Relaxed structures: Im-3m Na(100) on I4/mmm Pt2Si(100)

4 cells of Na(100) on 3 of Pt2Si(100), with [01-1] along [001]; the film is strained by +0.7% and −0.2% in the plane and +0.2% along its normal. The learned potential PET-MAD placed the film on the substrate, for up to three pairs of terminations. DFT then relaxed up to 6 Å on each side of the interface, with the rest of the substrate held and the rest of the film rigid, and the same atoms of each slab alone.

The interface (Na24Pt36Si18), relaxed in r2SCAN+rVV10:
78
Lattice="0 5.9544 0 -11.8137 0 0 0 0 35.84" pbc="T T F"
Pt -7.878 1.571 7.123
Pt -3.94 1.571 7.123
Pt -0.002 1.571 7.123
Si -9.845 2.977 7.051
Si -5.907 2.977 7.051
Si -1.97 2.977 7.051
Pt -7.878 4.379 7.129
Pt -3.94 4.379 7.129
Pt -0.002 4.379 7.129
Si -7.876 0.001 8.945
Si -3.938 0.001 8.945
Si 0 0.001 8.945
Pt -9.845 1.473 9.066
Pt -5.907 1.473 9.066
Pt -1.969 1.473 9.066
Pt -9.846 4.484 9.068
Pt -5.908 4.484 9.068
Pt -1.97 4.484 9.068
Pt -7.876 1.482 11.006
Pt -3.938 1.482 11.006
Pt 0 1.482 11.006
Si -9.844 2.978 10.998
Si -5.906 2.978 10.998
Si -1.968 2.978 10.998
Pt -7.876 4.475 11.006
Pt -3.938 4.475 11.006
Pt 0 4.475 11.006
Si -7.876 0.001 12.961
Si -3.93 0 12.964
Si -0.005 0.002 12.962
Pt -9.847 1.498 12.978
Pt -5.899 1.495 12.97
Pt -1.969 1.501 12.977
Pt -9.848 4.462 12.972
Pt -5.904 4.463 12.979
Pt -1.968 4.456 12.977
Pt -7.862 1.51 14.902
Pt -3.93 1.504 14.918
Pt -0.01 1.507 14.917
Pt -7.888 4.45 14.912
Pt -0.003 4.449 14.913
Pt -3.921 4.456 14.924
Si -9.848 2.982 15.034
Si -5.897 2.983 15.018
Si -1.969 2.977 15.067
Si -11.809 0.003 16.88
Pt -9.826 1.359 16.862
Pt -5.898 1.41 16.9
Pt -1.981 1.377 16.938
Pt -9.866 4.555 16.926
Pt -5.912 4.583 16.876
Pt -1.938 4.563 16.946
Si -7.872 5.95 16.875
Si -3.934 5.953 16.904
Na -7.909 3.011 18.335
Na -3.951 3.131 18.322
Na -11.736 2.692 18.394
Na -6.09 0.033 19.452
Na -9.416 0.246 19.637
Na -0.595 5.007 19.684
Na -2.973 0.756 19.858
Na -5.977 3.164 21.125
Na -9.378 3.558 22.194
Na -2.777 3.696 22.375
Na -0.144 0.817 22.602
Na -6.106 0.374 22.855
Na -9.02 0.626 24.884
Na -3.113 0.626 24.884
Na -6.066 3.603 24.884
Na -0.159 3.603 24.884
Na -6.074 0.615 26.965
Na -0.168 0.615 26.965
Na -9.028 3.592 26.965
Na -3.121 3.592 26.965
Na -9.027 0.618 29.074
Na -3.12 0.618 29.074
Na -6.073 3.595 29.074
Na -0.166 3.595 29.074

The strained slab of Im-3m Na(100) alone (Na24), relaxed in r2SCAN+rVV10:
24
Lattice="0 5.9544 0 -11.8137 0 0 0 0 24" pbc="T T F"
Na -6.058 0.674 6.512
Na -0.144 0.673 6.511
Na -9.004 3.649 6.514
Na -3.104 3.65 6.51
Na -9.008 0.673 8.705
Na -3.104 0.673 8.692
Na -6.057 3.652 8.7
Na -0.149 3.651 8.696
Na -0.156 0.673 10.846
Na -9.012 3.65 10.85
Na -3.103 3.651 10.845
Na -6.052 0.674 10.851
Na -9.011 0.675 13.055
Na -3.104 0.675 13.055
Na -6.058 3.652 13.055
Na -0.151 3.652 13.055
Na -6.066 0.664 15.135
Na -0.159 0.664 15.135
Na -9.02 3.642 15.135
Na -3.113 3.642 15.135
Na -9.018 0.667 17.244
Na -3.111 0.667 17.244
Na -6.065 3.644 17.244
Na -0.158 3.644 17.244
